Relaxed structures: LaPt4Al3

In LaPt4Al3, a fraction x of the Pt atoms was replaced by Pd. Every composition used one cell of 16 atoms with 8 of these sites, and the atoms and the lattice relaxed.

LaPt4Al3 (C2/m), relaxed in r2SCAN (VASP):
{"group": "C2/m", "cell": {"a": 7.393, "b": 4.27, "c": 9.305, "beta": 105.37}, "sites": [["Al", "2d", 0, 0.5, 0.5], ["Al", "4i", 0.2378, 0, 0.7136], ["La", "2a", 0, 0, 0], ["Pt", "4i", 0.0932, 0.5, 0.7793], ["Pt", "4i", 0.1369, 0, 0.4113]]}

LaPt4Al3 (C2/m), relaxed in PBEsol (VASP):
{"group": "C2/m", "cell": {"a": 7.379, "b": 4.265, "c": 9.174, "beta": 105.55}, "sites": [["Al", "2d", 0, 0.5, 0.5], ["Al", "4i", 0.239, 0, 0.7174], ["La", "2a", 0, 0, 0], ["Pt", "4i", 0.0942, 0.5, 0.7822], ["Pt", "4i", 0.1362, 0, 0.4094]]}

LaPdPt3Al3 (P2/m), relaxed in PBEsol (VASP):
{"group": "P2/m", "cell": {"a": 7.388, "b": 4.264, "c": 9.153, "beta": 105.65}, "sites": [["Al", "1f", 0, 0.5, 0.5], ["Al", "1g", 0.5, 0, 0.5], ["Al", "2m", 0.2397, 0, 0.7133], ["Al", "2n", 0.2638, 0.5, 0.2852], ["La", "1a", 0, 0, 0], ["La", "1e", 0.5, 0.5, 0], ["Pd", "2n", 0.0933, 0.5, 0.7811], ["Pt", "2m", 0.1327, 0, 0.4052], ["Pt", "2m", 0.4045, 0, 0.2154], ["Pt", "2n", 0.3619, 0.5, 0.5911]]}

La2Pd5Pt3Al6 (Pm), relaxed in PBEsol (VASP):
{"group": "Pm", "cell": {"a": 7.383, "b": 4.271, "c": 9.126, "beta": 105.51}, "sites": [["Al", "1a", 0.2372, 0, 0.7109], ["Al", "1a", 0.4999, 0, 0.5006], ["Al", "1a", 0.7635, 0, 0.2902], ["Al", "1b", 0.0005, 0.5, 0.5005], ["Al", "1b", 0.2625, 0.5, 0.2874], ["Al", "1b", 0.7366, 0.5, 0.7106], ["La", "1a", 0.9997, 0, 0.9988], ["La", "1b", 0.4999, 0.5, 0.0005], ["Pd", "1a", 0.1343, 0, 0.4037], ["Pd", "1a", 0.4058, 0, 0.2174], ["Pd", "1a", 0.5947, 0, 0.7842], ["Pd", "1b", 0.0952, 0.5, 0.7841], ["Pd", "1b", 0.9053, 0.5, 0.2173], ["Pt", "1a", 0.8662, 0, 0.5957], ["Pt", "1b", 0.3641, 0.5, 0.5939], ["Pt", "1b", 0.6346, 0.5, 0.4041]]}

La2Pd7PtAl6 (Pm), relaxed in PBEsol (VASP):
{"group": "Pm", "cell": {"a": 7.387, "b": 4.267, "c": 9.13, "beta": 105.6}, "sites": [["Al", "1a", 0.2367, 0, 0.7096], ["Al", "1a", 0.4999, 0, 0.5002], ["Al", "1a", 0.7627, 0, 0.2887], ["Al", "1b", 0.0001, 0.5, 0.5005], ["Al", "1b", 0.2635, 0.5, 0.2896], ["Al", "1b", 0.7373, 0.5, 0.7121], ["La", "1a", 0.0003, 0, 0.0004], ["La", "1b", 0.4997, 0.5, 0.9987], ["Pd", "1a", 0.1337, 0, 0.404], ["Pd", "1a", 0.4059, 0, 0.2173], ["Pd", "1a", 0.5949, 0, 0.7837], ["Pd", "1a", 0.8648, 0, 0.5944], ["Pd", "1b", 0.0947, 0.5, 0.7836], ["Pd", "1b", 0.6359, 0.5, 0.4058], ["Pd", "1b", 0.9052, 0.5, 0.2177], ["Pt", "1b", 0.3647, 0.5, 0.5937]]}

LaPd4Al3 (C2/m), relaxed in PBEsol (VASP):
{"group": "C2/m", "cell": {"a": 7.389, "b": 4.267, "c": 9.131, "beta": 105.64}, "sites": [["Al", "2d", 0, 0.5, 0.5], ["Al", "4i", 0.2371, 0, 0.711], ["La", "2a", 0, 0, 0], ["Pd", "4i", 0.0947, 0.5, 0.7828], ["Pd", "4i", 0.1351, 0, 0.4058]]}
